Relaxed crystal structures

ThIr2As2 (P4/nmm), relaxed in r2SCAN:
{"group": "P4/nmm", "origin": 2, "cell": {"a": 4.36, "c": 9.731}, "sites": [["Th", "2c", 0.25, 0.25, 0.2482], ["Ir", "2a", 0.75, 0.25, 0], ["Ir", "2c", 0.25, 0.25, 0.6145], ["As", "2b", 0.75, 0.25, 0.5], ["As", "2c", 0.25, 0.25, 0.8643]]}

UIr2As2 (P4/nmm), relaxed in r2SCAN:
{"group": "P4/nmm", "origin": 2, "cell": {"a": 4.256, "c": 9.974}, "sites": [["U", "2c", 0.25, 0.25, 0.253], ["Ir", "2a", 0.75, 0.25, 0], ["Ir", "2c", 0.25, 0.25, 0.6205], ["As", "2b", 0.75, 0.25, 0.5], ["As", "2c", 0.25, 0.25, 0.8607]]}

ThRuIrAs2 (P4/nmm), relaxed in r2SCAN:
{"group": "P4/nmm", "origin": 2, "cell": {"a": 4.333, "c": 9.727}, "sites": [["Th", "2c", 0.25, 0.25, 0.2478], ["Ru", "2a", 0.75, 0.25, 0], ["Ir", "2c", 0.25, 0.25, 0.6166], ["As", "2b", 0.75, 0.25, 0.5], ["As", "2c", 0.25, 0.25, 0.8702]]}

Th3SiAs2 (P4/nmm), relaxed in r2SCAN:
{"group": "P4/nmm", "origin": 2, "cell": {"a": 4.26, "c": 18.119}, "sites": [["Th", "2c", 0.25, 0.25, 0.0818], ["Th", "2c", 0.25, 0.25, 0.418], ["Th", "2c", 0.25, 0.25, 0.7522], ["Si", "2c", 0.25, 0.25, 0.9149], ["As", "2c", 0.25, 0.25, 0.2514], ["As", "2c", 0.25, 0.25, 0.5846]]}

Th3IrAs2 (P4/nmm), relaxed in r2SCAN:
{"group": "P4/nmm", "origin": 2, "cell": {"a": 4.241, "c": 17.725}, "sites": [["Th", "2c", 0.25, 0.25, 0.0767], ["Th", "2c", 0.25, 0.25, 0.4192], ["Th", "2c", 0.25, 0.25, 0.7608], ["Ir", "2c", 0.25, 0.25, 0.9157], ["As", "2c", 0.25, 0.25, 0.2501], ["As", "2c", 0.25, 0.25, 0.5904]]}

Th3OsAs2 (P4/nmm), relaxed in r2SCAN:
{"group": "P4/nmm", "origin": 2, "cell": {"a": 4.231, "c": 17.802}, "sites": [["Th", "2c", 0.25, 0.25, 0.0787], ["Th", "2c", 0.25, 0.25, 0.4196], ["Th", "2c", 0.25, 0.25, 0.7663], ["Os", "2c", 0.25, 0.25, 0.9132], ["As", "2c", 0.25, 0.25, 0.2516], ["As", "2c", 0.25, 0.25, 0.5917]]}

Th4IrAs3 (P4/nmm), relaxed in r2SCAN:
{"group": "P4/nmm", "origin": 2, "cell": {"a": 4.238, "c": 23.841}, "sites": [["Th", "2c", 0.25, 0.25, 0.0678], ["Th", "2c", 0.25, 0.25, 0.3069], ["Th", "2c", 0.25, 0.25, 0.5605], ["Th", "2c", 0.25, 0.25, 0.8131], ["Ir", "2c", 0.25, 0.25, 0.1871], ["As", "2c", 0.25, 0.25, 0.4331], ["As", "2c", 0.25, 0.25, 0.686], ["As", "2c", 0.25, 0.25, 0.9414]]}

Th4OsAs3 (P4/nmm), relaxed in r2SCAN:
{"group": "P4/nmm", "origin": 2, "cell": {"a": 4.239, "c": 23.846}, "sites": [["Th", "2c", 0.25, 0.25, 0.0585], ["Th", "2c", 0.25, 0.25, 0.3125], ["Th", "2c", 0.25, 0.25, 0.5637], ["Th", "2c", 0.25, 0.25, 0.826], ["Os", "2c", 0.25, 0.25, 0.9349], ["As", "2c", 0.25, 0.25, 0.1879], ["As", "2c", 0.25, 0.25, 0.438], ["As", "2c", 0.25, 0.25, 0.693]]}

Th5OsAs4 (P4/nmm), relaxed in r2SCAN:
{"group": "P4/nmm", "origin": 2, "cell": {"a": 4.241, "c": 29.853}, "sites": [["Th", "2c", 0.25, 0.25, 0.0469], ["Th", "2c", 0.25, 0.25, 0.25], ["Th", "2c", 0.25, 0.25, 0.449], ["Th", "2c", 0.25, 0.25, 0.6515], ["Th", "2c", 0.25, 0.25, 0.8611], ["Os", "2c", 0.25, 0.25, 0.948], ["As", "2c", 0.25, 0.25, 0.1504], ["As", "2c", 0.25, 0.25, 0.3495], ["As", "2c", 0.25, 0.25, 0.5501], ["As", "2c", 0.25, 0.25, 0.7551]]}

Th5OsAs4 (P4/nmm), relaxed in PBE:
{"group": "P4/nmm", "origin": 2, "cell": {"a": 4.239, "c": 29.862}, "sites": [["Th", "2c", 0.25, 0.25, 0.0472], ["Th", "2c", 0.25, 0.25, 0.2501], ["Th", "2c", 0.25, 0.25, 0.4494], ["Th", "2c", 0.25, 0.25, 0.6516], ["Th", "2c", 0.25, 0.25, 0.8599], ["Os", "2c", 0.25, 0.25, 0.9483], ["As", "2c", 0.25, 0.25, 0.1504], ["As", "2c", 0.25, 0.25, 0.3497], ["As", "2c", 0.25, 0.25, 0.5503], ["As", "2c", 0.25, 0.25, 0.7548]]}

ThIr2As2 (P4/nmm), relaxed in PBE:
{"group": "P4/nmm", "origin": 2, "cell": {"a": 4.312, "c": 10.069}, "sites": [["Th", "2c", 0.25, 0.25, 0.2487], ["Ir", "2a", 0.75, 0.25, 0], ["Ir", "2c", 0.25, 0.25, 0.6205], ["As", "2b", 0.75, 0.25, 0.5], ["As", "2c", 0.25, 0.25, 0.8616]]}

Th3SiAs2 (P4/nmm), relaxed in PBE:
{"group": "P4/nmm", "origin": 2, "cell": {"a": 4.254, "c": 18.094}, "sites": [["Th", "2c", 0.25, 0.25, 0.0819], ["Th", "2c", 0.25, 0.25, 0.4177], ["Th", "2c", 0.25, 0.25, 0.752], ["Si", "2c", 0.25, 0.25, 0.9153], ["As", "2c", 0.25, 0.25, 0.251], ["As", "2c", 0.25, 0.25, 0.5845]]}
